Relaxed point defects in LaSc2O4 (C2/m)

Each is one defect in a periodic cell, named by the atoms that it adds and removes. Nearby atoms may have rearranged, and its site needn't be the most stable one. Unless it was free, the lattice is the bulk crystal's, which may come from another functional.

One O vacancy (La10O39Sc20, net moment 1.7 μB), relaxed in r2SCAN:
69
Lattice="5.2627 8.0296 0.0687 5.2627 -8.0296 0.0687 -5.0473 0 -10.6303" pbc="T T T"
Sc 0.231 -1.627 -10.553
Sc 0.231 1.627 -10.553
O -1.254 -3.239 -9.969
O -1.254 3.239 -9.969
O 4.018 -1.613 -9.9
O 4.018 1.613 -9.9
Sc -2.57 -1.606 -9.166
Sc -2.57 1.606 -9.166
Sc 2.703 -3.221 -9.088
Sc 2.706 0 -9.088
Sc 2.703 3.221 -9.088
O -4.026 0 -8.802
O 1.246 -4.789 -8.744
O 1.303 -1.626 -8.74
O 1.303 1.626 -8.74
O 1.246 4.789 -8.744
O -1.803 -1.623 -7.292
O -1.803 1.623 -7.292
O 3.491 -3.216 -7.24
O 3.492 0 -7.246
O 3.491 3.216 -7.24
La 0.046 -3.194 -7.104
La 0.046 0 -7.132
La 0.046 3.194 -7.104
La 5.325 -1.612 -7.028
La 5.325 1.612 -7.028
O 1.346 -4.814 -5.637
O 1.35 -1.617 -5.643
O 6.608 0 -5.565
O 1.35 1.617 -5.643
O 1.346 4.814 -5.637
Sc 2.748 -6.428 -5.24
Sc 2.742 -3.216 -5.248
Sc 2.731 0 -5.247
Sc 2.742 3.216 -5.248
Sc 2.748 6.428 -5.24
O 4.133 -1.608 -4.852
O -1.128 0 -4.902
O 4.133 1.608 -4.852
O 4.137 -4.821 -4.838
O 4.137 4.821 -4.838
La 5.43 -3.209 -3.392
La 0.18 -1.606 -3.443
La 5.416 0 -3.384
La 0.18 1.606 -3.443
La 5.43 3.209 -3.392
O 1.996 0 -3.267
O 2.011 -3.217 -3.248
O 7.257 -1.606 -3.169
O 7.257 1.606 -3.169
O 2.011 3.217 -3.248
O 4.22 -4.804 -1.749
O 4.233 -1.608 -1.747
O 9.488 0 -1.673
O 4.233 1.608 -1.747
O 4.22 4.804 -1.749
Sc 2.786 -3.201 -1.393
Sc 2.782 0 -1.371
Sc 2.786 3.201 -1.393
Sc 8.04 -1.601 -1.326
Sc 8.04 1.601 -1.326
O 1.417 -1.642 -0.646
O 1.417 1.642 -0.646
O 6.749 -3.238 -0.526
O 6.751 0 -0.515
O 6.749 3.238 -0.526
Sc 0.032 0 -0.006
Sc 5.269 -4.817 0.066
Sc 5.269 4.817 0.066
